Relaxed point defects in AgBa2ScO4 (P4/mmm)

Each is one defect in a periodic cell, named by the atoms that it adds and removes. Nearby atoms may have rearranged, and its site needn't be the most stable one. Unless it was free, the lattice is the bulk crystal's, which may come from another functional.

Ag in place of one O atom (Ag9Ba16O31Sc8, charge +2, atomic moments summing to 0.7 μB), loosely relaxed in r2SCAN:
64
Lattice="-8.243 -8.243 0 8.243 -8.243 0 0 -8.243 8.4103" pbc="T T T"
Ag 0.004 -12.359 0.016
Ag 4.067 -12.422 0.009
Ag -4.174 -12.306 0.01
Ag 0.005 -4.128 0.016
Ag -0.067 -8.243 0.07
Ag -0.573 -16.489 1.81
O 4.071 -12.454 2.022
O -4.172 -12.276 2.022
O -0.028 -12.342 2.029
O -4.171 -8.245 1.978
O 3.946 -8.246 1.973
O -0.027 -4.148 2.028
O 0.015 -8.244 2.058
Ba -2.246 -14.079 2.296
Ba 5.998 -10.653 2.295
Ba 2.018 -10.317 2.323
Ba 2.019 -6.172 2.32
Ba 2.128 -14.352 2.378
Ba -6.117 -10.377 2.373
Ba -2.084 -10.246 2.364
Ba -2.084 -6.242 2.367
O -1.921 -16.488 3.626
Sc 4.164 -8.244 4.069
Sc -0.008 -20.606 4.227
O -0.031 -18.517 4.166
O 1.988 -16.487 4.192
O -0.032 -14.456 4.165
O -4.067 -14.414 4.19
O 4.089 -14.439 4.25
O -6.186 -12.358 4.238
Sc -0.007 -12.368 4.228
O 2.057 -12.372 4.239
O 6.167 -12.418 4.236
O -2.076 -12.311 4.234
O -4.155 -10.292 4.249
O 0.016 -10.304 4.23
O 4.177 -10.317 4.191
O -2.071 -8.244 4.224
Sc 0.03 -8.244 4.187
O 2.109 -8.243 4.214
O 0.018 -6.184 4.231
Sc 4.085 -16.487 4.275
Sc 4.108 -12.405 4.278
Sc -4.135 -12.326 4.278
Sc -0.008 -16.486 4.517
Ba -6.124 -14.394 6.009
Ba 2.12 -10.336 6.003
Ba -2.104 -18.632 6.123
Ba 2.07 -18.595 6.138
Ba 6.229 -14.463 6.12
Ba 2.067 -14.378 6.134
Ba -2.103 -14.339 6.119
Ba -2.015 -10.267 6.119
O -3.968 -16.486 6.339
O -0.01 -20.574 6.414
O 4.095 -16.487 6.396
O -4.152 -12.37 6.416
O -0.01 -12.396 6.415
O 4.091 -12.36 6.416
O -0.056 -8.245 6.391
O -0.179 -16.485 6.488
Ag -7.32 -16.488 8.189
Ag -4.202 -16.488 8.364
Ag 4.08 -16.488 8.399

Ag in place of one Ba atom (Ag9Ba15O32Sc8, charge -1), loosely relaxed in r2SCAN:
64
Lattice="-8.243 -8.243 0 8.243 -8.243 0 0 -8.243 8.4103" pbc="T T T"
Ag 0.01 -16.472 0.006
Ag 0.002 -12.377 0.008
Ag 4.117 -12.367 0.006
Ag -4.128 -8.241 0.007
O -0.08 -16.578 2.007
O -4.11 -12.369 2.009
O -0.097 -12.268 2.008
O 4.244 -12.26 2.004
O -4.014 -8.349 2.005
O 0.013 -8.248 2.003
O 4.132 -8.244 2.007
O 0.012 -4.124 2.007
Ba -2.042 -14.43 2.319
Ba -6.187 -10.287 2.326
Ba -2.065 -10.308 2.32
Ba 2.058 -10.325 2.314
Ba 6.185 -10.301 2.323
Ba -2.087 -6.187 2.322
Ba 2.062 -6.184 2.34
Ag 2.034 -14.452 2.689
Sc 0.005 -16.481 4.139
Sc 0.009 -12.374 4.13
Sc 4.112 -12.377 4.118
Sc -4.127 -8.235 4.128
O 0 -18.549 4.219
O -2.062 -16.489 4.216
O 2.061 -16.512 4.196
O -4.119 -14.427 4.195
O -0.03 -14.427 4.198
O 4.15 -14.427 4.19
O -6.182 -12.369 4.191
Sc -4.123 -12.366 4.206
O -2.061 -12.365 4.221
O 6.184 -12.366 4.218
O 2.061 -12.34 4.182
O -4.123 -10.305 4.22
O 0.002 -10.304 4.218
O 4.119 -10.305 4.218
O -2.058 -8.246 4.215
Sc 0.002 -8.243 4.197
O 2.061 -8.246 4.192
Sc 4.12 -8.244 4.205
O 0 -6.184 4.189
Sc 0.003 -4.124 4.201
Ba 2.071 -14.412 6.022
Ba -2.06 -18.551 6.061
Ba 2.066 -18.544 6.055
Ba -6.181 -14.421 6.107
Ba -2.043 -14.429 6.056
Ba 6.164 -14.428 6.057
Ba -2.056 -10.298 6.061
Ba 2.065 -10.329 6.059
O 0.009 -20.637 6.406
O -4.159 -16.466 6.404
O 0.009 -16.474 6.397
O 4.098 -16.471 6.401
O -4.154 -12.39 6.405
O 0.007 -12.376 6.402
O 4.102 -12.379 6.404
O 0.014 -8.219 6.403
Ag 0.007 -16.482 8.402
Ag 4.113 -16.477 8.407
Ag 0.01 -12.372 8.407
Ag 4.112 -12.376 8.409

Ag in place of one Sc atom (Ag9Ba16O32Sc7, charge -2), relaxed in r2SCAN:
64
Lattice="-8.243 -8.243 0 8.243 -8.243 0 0 -8.243 8.4103" pbc="T T T"
Ag 0.008 -8.246 0.152
O -0.011 -16.488 1.791
O -4.108 -12.371 2.005
O 4.136 -12.36 2.005
O 0.015 -12.31 1.998
O -4.055 -8.246 1.997
O 4.079 -8.246 2
O 0.015 -4.175 1.998
O 0.01 -8.243 2.12
Ba -2.069 -10.315 2.329
Ba 2.068 -10.308 2.332
Ba -2.067 -6.175 2.33
Ba 2.069 -6.18 2.333
Ba -2 -14.499 2.379
Ba 1.985 -14.49 2.383
Ba -6.257 -10.243 2.385
Ba 6.245 -10.233 2.38
O 0.001 -18.706 4.205
O -2.213 -16.487 4.199
Ag 0 -16.487 4.209
O 2.214 -16.488 4.203
O -4.144 -14.419 4.21
O 4.146 -14.419 4.195
O 0.002 -14.269 4.201
O -6.174 -12.393 4.204
Sc -4.121 -12.366 4.202
Sc 4.122 -12.365 4.2
O 6.175 -12.393 4.205
O -2.067 -12.339 4.203
Sc 0.001 -12.311 4.202
O 2.069 -12.337 4.201
O -4.096 -10.312 4.198
O 0 -10.286 4.205
O 4.099 -10.312 4.211
Sc -4.068 -8.244 4.193
O -2.043 -8.244 4.205
Sc 0.001 -8.244 4.206
O 2.045 -8.245 4.204
Sc 4.07 -8.244 4.216
O 0.001 -6.202 4.204
Sc 0.001 -4.178 4.203
Ba -1.986 -18.488 6.024
Ba 2.002 -18.477 6.025
Ba -1.985 -14.486 6.023
Ba 2.003 -14.496 6.025
Ba -6.173 -14.415 6.076
Ba 6.175 -14.422 6.076
Ba -2.066 -10.309 6.075
Ba 2.071 -10.317 6.075
O -0.011 -8.245 6.291
O -0.013 -20.664 6.409
O -4.183 -16.486 6.409
O 4.163 -16.486 6.406
O -4.131 -12.364 6.402
O 4.109 -12.37 6.402
O -0.013 -12.316 6.408
O 0.02 -16.489 6.62
Ag -0.004 -8.245 8.259
Ag 0.001 -20.609 8.408
Ag -4.119 -16.488 8.408
Ag 4.121 -16.487 8.408
Ag -4.12 -12.362 8.409
Ag 0.001 -12.366 8.408
Ag 4.123 -12.369 8.409

Ag in place of one Sc atom (Ag9Ba16O32Sc7, charge -1, atomic moments summing to 1 μB), relaxed in r2SCAN:
64
Lattice="-8.243 -8.243 0 8.243 -8.243 0 0 -8.243 8.4103" pbc="T T T"
Ag 0.01 -8.244 0.159
O -0.012 -16.489 1.779
O -4.11 -12.369 2.005
O 0.014 -12.356 2.004
O 4.133 -12.364 2.005
O -4.099 -8.245 2.003
O 4.123 -8.245 2.006
O 0.014 -4.132 2.004
O 0.012 -8.243 2.128
Ba -2.017 -14.478 2.345
Ba 2.009 -14.472 2.346
Ba -6.234 -10.262 2.346
Ba -2.066 -10.312 2.334
Ba 2.065 -10.308 2.335
Ba 6.226 -10.254 2.346
Ba -2.066 -6.178 2.334
Ba 2.065 -6.181 2.335
O 0.001 -18.6 4.205
O -2.112 -16.487 4.209
Ag 0.001 -16.487 4.204
O 2.115 -16.487 4.199
O -4.128 -14.425 4.207
O 0.001 -14.375 4.203
O 4.13 -14.425 4.2
O -6.18 -12.373 4.203
Sc -4.121 -12.366 4.203
O -2.062 -12.359 4.203
O 2.063 -12.358 4.203
Sc 4.122 -12.366 4.202
O 6.181 -12.373 4.203
Sc 0.001 -12.347 4.203
O -4.113 -10.306 4.2
O 0.001 -10.314 4.204
O 4.115 -10.306 4.207
Sc -4.101 -8.244 4.196
O -2.069 -8.244 4.202
Sc 0.001 -8.244 4.205
O 2.07 -8.245 4.206
Sc 4.103 -8.244 4.212
O 0.001 -6.175 4.203
Sc 0.001 -4.142 4.203
Ba -2.007 -18.504 6.061
Ba 2.02 -18.496 6.062
Ba -2.006 -14.469 6.06
Ba 2.019 -14.477 6.062
Ba -6.175 -14.419 6.073
Ba 6.18 -14.423 6.072
Ba -2.063 -10.308 6.071
Ba 2.068 -10.312 6.072
O -0.012 -8.245 6.281
O -0.012 -20.619 6.402
O -4.142 -16.487 6.404
O 4.122 -16.486 6.401
O -4.13 -12.365 6.401
O -0.012 -12.357 6.402
O 4.112 -12.367 6.401
O 0.017 -16.487 6.63
Ag -0.006 -8.245 8.25
Ag 0.001 -20.609 8.408
Ag -4.12 -16.488 8.409
Ag 4.122 -16.487 8.409
Ag -4.12 -12.364 8.408
Ag 0.001 -12.366 8.408
Ag 4.123 -12.368 8.408

Ba in place of one O atom (Ag8Ba17O31Sc8, charge +2), loosely relaxed in r2SCAN:
64
Lattice="-8.243 -8.243 0 8.243 -8.243 0 0 -8.243 8.4103" pbc="T T T"
Ag -4.257 -8.243 0.01
Ag 4.336 -8.243 0.026
Ag 0.037 -8.246 0.149
Ba -0.899 -16.483 2.036
O 4 -12.584 2
O -0.079 -12.302 1.957
O -4.243 -12.142 2.003
O 4.796 -8.242 1.975
O -0.083 -4.188 1.957
O -4.045 -8.244 2.093
O -0.087 -8.241 2.1
Ba -2.391 -13.783 2.156
Ba 5.853 -10.942 2.161
Ba 1.939 -10.39 2.338
Ba 1.936 -6.1 2.334
Ba 2.192 -14.443 2.36
Ba -6.052 -10.285 2.362
Ba -2.077 -10.165 2.364
Ba -2.077 -6.319 2.362
O -0.1 -18.382 3.861
O -0.103 -14.593 3.864
O 2.124 -8.242 4.015
O -4.14 -14.385 4.071
O 4.1 -10.345 4.074
Sc 4.207 -8.243 4.118
Sc -0.029 -20.519 4.191
O 2.027 -16.486 4.221
Sc -0.029 -12.453 4.191
O 2.015 -12.448 4.22
O 6.133 -12.391 4.222
O -6.227 -12.284 4.219
O -2.109 -12.338 4.217
O 0.016 -10.365 4.196
Sc 0.035 -8.243 4.225
O 0.016 -6.122 4.197
Sc 4.128 -16.486 4.294
O 4.13 -14.443 4.347
Sc 4.056 -12.423 4.339
Sc -4.187 -12.306 4.333
O -4.112 -10.286 4.348
O -2.058 -8.243 4.273
O -2 -16.49 4.423
Sc 0.076 -16.489 4.701
Ba -6.176 -14.45 6.001
Ba 2.065 -10.278 5.998
Ba -2.183 -18.559 6.098
Ba -2.184 -14.413 6.093
Ba 6.308 -14.448 6.093
Ba -1.937 -10.282 6.091
Ba 2.159 -18.586 6.215
Ba 2.157 -14.387 6.215
O -0.041 -20.414 6.332
O -4.148 -16.484 6.337
O -0.043 -12.556 6.332
O 0.003 -8.243 6.257
O -4.197 -12.447 6.411
O 4.041 -12.283 6.414
O 4.023 -16.485 6.478
O 0.194 -16.494 6.609
Ag -7.172 -16.487 8.193
Ag -0.023 -20.526 8.351
Ag -4.266 -20.424 8.4
Ag -4.262 -12.547 8.398
Ag -0.026 -12.448 8.351

Ba in place of one O atom (Ag8Ba17O31Sc8, charge +4), relaxed in r2SCAN:
64
Lattice="-8.243 -8.243 0 8.243 -8.243 0 0 -8.243 8.4103" pbc="T T T"
Ag 4.019 -12.464 0.001
Ag -0.027 -8.246 0.044
Ag 4.263 -8.242 0.026
Ag 4.019 -4.023 0.001
Ag -3.951 -8.241 0.098
Ba -0.731 -16.486 1.398
O 4.032 -12.524 2.02
O -0.061 -12.257 1.952
O -4.212 -12.206 2.02
O -0.059 -8.246 2.027
O 4.716 -8.243 1.985
O -0.062 -4.237 1.952
O -3.969 -8.244 2.091
Ba -2.393 -13.958 2.278
Ba 5.849 -10.772 2.277
Ba 1.97 -10.406 2.303
Ba 1.969 -6.081 2.301
Ba 2.208 -14.396 2.364
Ba -6.034 -10.333 2.362
Ba -2.08 -10.26 2.377
Ba -2.079 -6.226 2.377
O -0.129 -18.381 3.696
O -0.13 -14.592 3.703
Sc 0.02 -8.243 4.022
O 2.013 -16.486 4.137
O -4.201 -14.388 4.144
Sc -0.051 -12.466 4.15
Sc 8.192 -12.264 4.148
O 4.041 -10.341 4.145
Sc 4.146 -8.243 4.133
O 2.003 -12.483 4.184
O -2.114 -12.357 4.241
O 6.129 -12.371 4.243
O -6.24 -12.247 4.184
O 2.053 -8.243 4.174
Sc 4.134 -16.486 4.323
O 4.129 -14.45 4.29
Sc 4.064 -12.435 4.319
Sc -4.178 -12.294 4.318
O -4.113 -10.28 4.289
O 0.001 -10.331 4.253
O 0.001 -6.155 4.252
O -2.007 -8.243 4.4
O -2.099 -16.487 4.478
Sc -0.038 -16.487 4.508
Ba -6.211 -14.247 5.96
Ba 2.03 -10.482 5.961
Ba -2.176 -18.574 6.12
Ba -2.176 -14.399 6.119
Ba 6.24 -14.403 6.123
Ba -2.003 -10.325 6.124
Ba 2.103 -18.524 6.178
Ba 2.102 -14.449 6.179
O -0.036 -20.394 6.317
O -0.036 -12.574 6.317
O -4.206 -12.371 6.413
O 4.036 -12.358 6.413
O -4.316 -16.482 6.529
O 0.095 -16.487 6.479
O 4.002 -16.487 6.461
O -0.177 -8.244 7.445
Ag -6.425 -16.485 7.931
Ag -0.036 -20.494 8.346
Ag -0.035 -12.481 8.346

Ba in place of one O atom (Ag8Ba17O31Sc8, charge +3, atomic moments summing to 0.6 μB), loosely relaxed in r2SCAN:
64
Lattice="-8.243 -8.243 0 8.243 -8.243 0 0 -8.243 8.4103" pbc="T T T"
Ag -4.203 -8.243 0.002
Ag 4.325 -8.244 0.022
Ag 0.026 -8.244 0.165
Ba -0.89 -16.486 2.005
O 4.001 -12.577 1.998
O -0.068 -12.3 1.958
O -4.242 -12.154 1.999
O 4.799 -8.245 1.969
O -0.067 -4.186 1.958
O -4.068 -8.244 2.051
O -0.064 -8.243 2.127
Ba -2.395 -13.799 2.159
Ba 5.847 -10.933 2.16
Ba 1.941 -10.378 2.328
Ba 1.941 -6.11 2.33
Ba 2.189 -14.422 2.371
Ba -6.053 -10.308 2.371
Ba -2.076 -10.169 2.375
Ba -2.076 -6.318 2.376
O -0.102 -18.378 3.842
O -0.101 -14.595 3.843
O -4.147 -14.386 4.077
O 4.096 -10.344 4.078
O 2.114 -8.244 4.055
Sc 4.203 -8.243 4.117
Sc -0.032 -20.519 4.181
O 2.022 -16.486 4.216
Sc -0.032 -12.453 4.18
O 2.015 -12.454 4.214
O 6.135 -12.393 4.214
O -6.228 -12.276 4.214
O -2.108 -12.337 4.214
O 0.018 -10.354 4.226
Sc 0.038 -8.243 4.243
O 0.018 -6.131 4.226
Sc 4.119 -16.487 4.327
O 4.122 -14.446 4.32
Sc 4.061 -12.427 4.32
Sc -4.182 -12.303 4.32
O -4.121 -10.284 4.32
O -2.053 -8.243 4.303
O -2.001 -16.486 4.39
Sc 0.068 -16.486 4.696
Ba -6.159 -14.391 5.976
Ba 2.084 -10.337 5.978
Ba -2.165 -18.561 6.09
Ba -2.165 -14.41 6.088
Ba 6.277 -14.417 6.103
Ba -1.966 -10.312 6.102
Ba 2.145 -18.585 6.218
Ba 2.144 -14.388 6.216
O -0.038 -20.413 6.334
O -0.038 -12.557 6.334
O -4.167 -16.484 6.36
O -4.191 -12.424 6.404
O 4.051 -12.305 6.403
O -0.023 -8.242 6.391
O 4.01 -16.487 6.469
O 0.139 -16.487 6.615
Ag -7.101 -16.486 8.14
Ag -0.019 -20.524 8.352
Ag -4.263 -20.429 8.394
Ag -4.265 -12.545 8.393
Ag -0.019 -12.447 8.352

Ba in place of one O atom (Ag8Ba17O31Sc8, charge +1, atomic moments summing to 0.3 μB), loosely relaxed in r2SCAN:
64
Lattice="-8.243 -8.243 0 8.243 -8.243 0 0 -8.243 8.4103" pbc="T T T"
Ag -4.262 -12.193 0.002
Ag -4.235 -8.243 0.012
Ag 4.288 -8.244 0.021
Ag -4.263 -4.295 0.001
Ag 0.028 -8.245 0.116
Ba -0.949 -16.486 1.918
O 4.01 -12.574 2.02
O -4.232 -12.157 2.02
O -0.069 -12.247 1.982
O 4.722 -8.245 1.975
O -0.069 -4.241 1.982
O -4.031 -8.244 2.098
O -0.076 -8.244 2.078
Ba -2.365 -13.795 2.182
Ba 5.877 -10.936 2.183
Ba 1.955 -10.38 2.336
Ba 1.955 -6.107 2.336
Ba 2.174 -14.433 2.356
Ba -6.068 -10.298 2.357
Ba -2.075 -10.169 2.372
Ba -2.076 -6.318 2.372
O -0.101 -18.397 3.847
O -0.101 -14.576 3.848
O 2.122 -8.243 4.009
O -4.138 -14.383 4.089
O 4.105 -10.346 4.09
Sc 4.201 -8.243 4.118
Sc -0.022 -20.531 4.19
O 2.023 -16.486 4.204
Sc -0.022 -12.441 4.189
O 2.02 -12.445 4.229
O 6.139 -12.402 4.245
O -6.223 -12.285 4.229
O -2.104 -12.328 4.244
O 0.02 -10.356 4.201
Sc 0.035 -8.243 4.226
O 0.02 -6.13 4.202
Sc 4.125 -16.487 4.294
Sc 4.06 -12.424 4.343
Sc -4.183 -12.305 4.343
O -2.058 -8.243 4.272
O -2.004 -16.487 4.377
O 4.127 -14.444 4.354
O -4.116 -10.286 4.354
Sc 0.057 -16.486 4.637
Ba -6.189 -14.446 6.011
Ba 2.053 -10.283 6.009
Ba -2.167 -18.551 6.092
Ba -2.166 -14.42 6.09
Ba 6.32 -14.45 6.116
Ba -1.922 -10.279 6.115
Ba 2.147 -18.58 6.209
Ba 2.145 -14.393 6.208
O 0.006 -8.242 6.245
O -0.036 -20.402 6.333
O -4.134 -16.484 6.332
O -0.036 -12.565 6.333
O -4.198 -12.447 6.42
O 4.044 -12.282 6.419
O 4.007 -16.487 6.464
O 0.156 -16.487 6.561
Ag -7.158 -16.485 8.214
Ag -0.016 -20.529 8.363
Ag -0.015 -12.442 8.363

Ba in place of one Ag atom (Ag7Ba17O32Sc8, charge +1), relaxed in r2SCAN:
64
Lattice="-8.243 -8.243 0 8.243 -8.243 0 0 -8.243 8.4103" pbc="T T T"
Ag -4.112 -12.361 0
Ag 4.097 -12.387 -0.001
Ag -0.007 -4.111 0
O 0.027 -12.458 1.995
O -4.101 -12.356 2.004
O 4.111 -12.386 2.019
O 4.129 -8.254 2.005
O -4.218 -8.224 1.996
O 0.01 -8.241 1.994
O -0.003 -4.132 2.008
O -0.135 -16.657 2.05
Ba -2.057 -10.298 2.314
Ba 2.05 -10.302 2.316
Ba 6.166 -10.326 2.339
Ba -2.056 -6.19 2.319
Ba 2.027 -6.212 2.275
Ba -2.121 -14.418 2.388
Ba -6.188 -10.351 2.374
Ba 2.176 -14.321 2.506
O -0.002 -10.332 4.125
O -2.083 -8.248 4.135
Sc -0.016 -16.507 4.195
O 2.052 -16.489 4.227
Sc 4.111 -16.502 4.216
O -4.117 -14.422 4.165
O -0.002 -14.438 4.212
O 4.128 -14.423 4.241
O -6.179 -12.364 4.167
O -2.063 -12.373 4.195
Sc -0.012 -12.379 4.217
O 2.064 -12.363 4.242
O 6.18 -12.372 4.213
Sc -4.105 -12.346 4.164
Sc 4.137 -12.346 4.245
O -4.128 -10.306 4.194
O 4.114 -10.307 4.213
Sc -0.016 -8.264 4.214
Sc 4.111 -8.259 4.186
O 2.054 -8.245 4.187
O -0.002 -6.196 4.195
Sc -0.013 -4.136 4.195
O 0 -18.575 4.279
O -2.083 -16.491 4.266
Ba -6.065 -14.32 5.907
Ba 6.127 -14.421 6.02
Ba 2.06 -10.349 6.034
Ba -2.052 -18.537 6.093
Ba 2.057 -18.542 6.091
Ba 2.034 -14.454 6.128
Ba -2.051 -14.435 6.09
Ba -2.072 -10.323 6.068
O 0.008 -20.702 6.412
O -4.2 -16.463 6.41
O -0.012 -16.486 6.414
O 4.126 -16.495 6.403
O -4.148 -12.38 6.39
O -0.017 -12.364 6.402
O 4.124 -12.364 6.405
O -0.135 -8.415 6.354
Ba 0.535 -24.034 8.408
Ag 0.014 -20.665 8.409
Ag -4.217 -16.462 8.408
Ag -0.005 -16.492 8.409
Ag 4.148 -16.49 8.409

Ba in place of one Sc atom (Ag8Ba17O32Sc7, charge -1), loosely relaxed in r2SCAN:
64
Lattice="-8.243 -8.243 0 8.243 -8.243 0 0 -8.243 8.4103" pbc="T T T"
Ag 4.139 -4.139 -0.001
Ag -0.311 -8.245 0.28
O 0.047 -16.491 1.812
O 4.186 -12.397 1.978
O -4.054 -12.335 1.981
O 0.047 -12.334 1.97
O -4.113 -8.245 1.981
O 4.113 -8.246 1.968
O 0.049 -4.144 1.972
O 0.494 -8.247 2.063
Ba -2.044 -10.354 2.283
Ba 2.112 -10.301 2.29
Ba 2.113 -6.19 2.29
Ba -2.046 -6.135 2.28
Ba -1.922 -14.551 2.366
Ba 1.972 -14.552 2.36
Ba -6.27 -10.179 2.354
Ba 6.323 -10.182 2.361
Sc -4.091 -12.37 4.035
Sc 4.154 -12.36 4.032
O -1.985 -8.245 4.02
O -2.148 -16.49 4.13
O 0.04 -14.334 4.145
Sc -4.04 -8.244 4.115
Sc 0.063 -8.245 4.13
O 0.029 -6.188 4.145
O 0.043 -18.64 4.161
O 2.23 -16.487 4.249
O -4.12 -14.407 4.185
O 4.196 -14.414 4.192
O -6.135 -12.36 4.202
Sc 0.03 -12.354 4.183
O 2.109 -12.372 4.203
O 6.202 -12.395 4.156
O -2.042 -12.336 4.161
O -4.053 -10.317 4.198
O 0.031 -10.302 4.15
O 4.123 -10.325 4.186
O 2.085 -8.242 4.214
Sc 4.106 -8.245 4.213
Sc 0.028 -4.136 4.174
Ba -0.013 -16.48 5.232
Ba 2.305 -18.727 6.048
Ba -6.195 -14.466 6.035
Ba 6.256 -14.448 6.01
Ba 2.317 -14.248 6.041
Ba -1.985 -10.276 6.006
Ba 2.052 -10.264 6.03
Ba -2.275 -18.736 6.122
Ba -2.274 -14.246 6.122
O -4.365 -16.486 6.342
O -0.044 -8.242 6.266
O 0.011 -20.645 6.378
O 4.29 -16.486 6.377
O 4.111 -12.399 6.408
O -4.137 -12.334 6.405
O 0.012 -12.341 6.378
O -1.666 -16.488 7.304
Ag 0.004 -8.244 8.26
Ag 0.036 -20.615 8.381
Ag 4.132 -20.588 8.408
Ag -4.179 -16.488 8.361
Ag 4.193 -16.489 8.381
Ag 0.036 -12.36 8.382

Sc in place of one O atom (Ag8Ba16O31Sc9, charge +1), loosely relaxed in r2SCAN:
64
Lattice="-8.243 -8.243 0 8.243 -8.243 0 0 -8.243 8.4103" pbc="T T T"
Ag -0.684 -12.83 0.079
Ag 7.541 -7.785 0.087
Ba -3.288 -14.432 1.739
Ba 2.638 -14.436 2.046
O 4.204 -12.214 2.019
O -4.342 -12.099 2.023
O 3.897 -8.516 2.022
O -4.027 -8.402 2.015
O 0.001 -8.251 1.989
O 0.006 -4.122 1.998
Ba 2.03 -10.38 2.347
Ba -2.066 -10.304 2.315
Ba 6.171 -10.31 2.316
Ba -6.213 -10.235 2.345
Ba 1.748 -6.188 2.341
Ba -1.992 -6.185 2.383
O 0.603 -15.886 2.489
Sc -0.673 -14.412 2.486
O 0.626 -12.968 2.514
O -1.853 -15.915 3.793
O -1.842 -12.941 3.79
O -4.384 -14.426 4.119
O -0.132 -18.494 4.177
O 4.099 -14.427 4.194
Sc -4.136 -12.36 4.188
O 6.226 -12.428 4.23
O -6.147 -12.201 4.231
O -0.132 -10.357 4.18
O 2.097 -8.408 4.231
Sc 4.11 -8.252 4.188
O -2.016 -8.182 4.232
O 0.089 -6.184 4.218
Sc 0.024 -20.578 4.302
Sc 4.176 -12.307 4.301
O -3.866 -10.356 4.316
O 4.378 -10.255 4.318
Sc -4.066 -8.305 4.294
Sc 0.026 -8.275 4.305
Sc 0.097 -16.586 4.359
Sc 0.104 -12.262 4.378
O 2.138 -16.636 4.531
O 2.141 -12.208 4.562
Ba -2.184 -14.426 6.055
Ba 6.209 -14.429 6.092
Ba -1.974 -18.676 6.233
Ba 2.138 -18.672 6.209
Ba -6.252 -14.423 6.151
Ba 2.273 -14.432 6.186
Ba -1.977 -10.175 6.236
Ba 2.142 -10.169 6.218
O 0.128 -20.524 6.343
O 0.133 -8.325 6.341
O -4.016 -16.461 6.377
O 4.245 -16.464 6.424
O -0.137 -16.252 6.369
O -0.151 -12.589 6.382
O -4.019 -12.391 6.378
O 4.262 -12.394 6.43
Ag -4.153 -20.302 8.4
Ag 4.09 -16.798 8.397
Ag -3.969 -16.593 8.397
Ag -0.054 -16.395 8.387
Ag -0.056 -12.457 8.397
Ag -3.978 -12.262 8.399

Sc in place of one O atom (Ag8Ba16O31Sc9, charge +3), loosely relaxed in r2SCAN:
64
Lattice="-8.243 -8.243 0 8.243 -8.243 0 0 -8.243 8.4103" pbc="T T T"
Ag 4.143 -8.241 0.009
Ag -7.984 -8.245 0.05
Ag -4.602 -8.243 0.103
Ag -0.095 -8.247 0.176
O 0.018 -12.248 1.926
O 0.02 -4.236 1.925
Ba 2.249 -13.757 1.952
O -3.988 -12.574 1.976
O 4.254 -12.153 1.976
Ba -5.993 -10.969 1.951
O 4.095 -8.243 2.042
O -4.98 -8.242 2.134
O 0.081 -8.241 2.126
Ba -2.118 -14.497 2.291
Ba -2.002 -10.376 2.334
Ba 6.124 -10.232 2.293
Ba -2.002 -6.108 2.329
Ba 2.048 -10.173 2.358
Ba 2.048 -6.313 2.353
Sc 1.327 -16.486 2.708
O 0.246 -18.096 3.523
O 0.247 -14.878 3.52
O -2.136 -8.241 4.001
O 4.161 -14.394 4.09
O 2.062 -12.403 4.144
O -6.18 -12.327 4.144
O -4.083 -10.334 4.093
Sc 4.087 -16.485 4.231
O -2.021 -12.587 4.183
Sc -4.076 -12.407 4.226
Sc 0 -12.409 4.158
Sc 4.166 -12.322 4.223
O 6.222 -12.144 4.181
O -0.063 -10.387 4.236
Sc -0.074 -8.243 4.237
O -0.062 -6.097 4.235
Sc 0 -4.075 4.157
Sc -4.193 -16.486 4.303
O -2.118 -16.484 4.312
O -4.208 -14.445 4.314
O 4.036 -10.284 4.314
O 1.998 -8.241 4.272
O 2.009 -16.485 4.622
Sc -0.213 -16.487 4.745
Ba 2.191 -18.624 6.105
Ba 6.208 -14.468 6.085
Ba -6.288 -14.419 6.089
Ba 2.196 -14.347 6.103
Ba -2.035 -10.259 6.081
Ba 1.955 -10.307 6.082
O -0.007 -20.306 6.279
Ba -2.302 -18.591 6.261
Ba -2.304 -14.38 6.264
O -0.007 -12.67 6.279
O -0.176 -8.241 6.293
O 4.271 -16.484 6.397
O 4.135 -12.426 6.379
O -4.107 -12.302 6.38
O -4.216 -16.486 6.53
O -0.331 -16.5 6.649
Ag -0.043 -20.423 8.309
Ag -0.042 -12.549 8.308
Ag 4.26 -20.407 8.372
Ag 4.262 -12.564 8.372

Sc in place of one O atom (Ag8Ba16O31Sc9, charge +5), loosely relaxed in r2SCAN:
64
Lattice="-8.243 -8.243 0 8.243 -8.243 0 0 -8.243 8.4103" pbc="T T T"
Ag -0.072 -12.583 0.042
Ag 4.191 -8.289 0.009
Ag 4.148 -12.291 0.104
Ag -0.032 -8.214 0.101
O 0.438 -16.373 1.928
Ba -2.997 -14.03 1.857
O -4.334 -12.059 1.861
O -0.31 -12.922 2.02
O -3.983 -8.271 1.999
O 4.088 -8.17 2.003
O -0.013 -4.052 2.034
Ba 2.566 -14.552 2.146
O 3.993 -12.272 2.119
O 0.068 -8.184 2.085
Ba 2.194 -10.067 2.212
Ba -2.093 -10.243 2.348
Ba 6.29 -10.241 2.336
Ba -6.155 -10.264 2.411
Ba -1.944 -6.185 2.358
Ba 1.879 -6.073 2.368
Sc -0.495 -14.834 2.671
O -1.764 -15.949 3.802
O -4.182 -14.315 4.118
O 0.317 -10.424 4.068
Sc -4.046 -16.38 4.167
O 0.574 -14.356 4.221
O 4.041 -14.373 4.236
O -2.033 -12.426 4.227
Sc 4.294 -12.305 4.212
O 4.229 -10.225 4.18
O -1.979 -8.264 4.236
Sc 0.074 -8.253 4.205
O 2.162 -8.191 4.239
Sc 0.031 -20.564 4.314
O -0.152 -18.495 4.313
Sc 4.197 -16.505 4.327
O 6.21 -12.39 4.279
O -6.174 -12.25 4.342
Sc -0.097 -12.346 4.325
O -3.983 -10.29 4.295
O 0.044 -6.162 4.257
O 2.143 -16.643 4.444
Sc -4.131 -12.282 4.437
Sc 0.177 -16.588 4.599
Ba 6.283 -14.477 6.102
Ba -6.143 -14.414 6.117
Ba 2.136 -10.099 6.14
Ba -2.071 -18.608 6.227
Ba -2.069 -14.385 6.167
Ba -1.991 -10.232 6.182
Ba 2.142 -18.625 6.286
O -3.893 -16.41 6.335
Ba 2.231 -14.48 6.279
O 3.842 -12.263 6.251
O 4.288 -16.471 6.44
O 0.167 -12.342 6.355
O 0.009 -8.294 6.36
O 0.021 -20.557 6.471
O -0.139 -16.456 6.526
O -4.056 -12.357 6.504
Ag -8.099 -16.429 8.346
Ag 3.818 -12.059 8.254
Ag -3.942 -16.504 8.372
Ag 0.094 -12.304 8.407
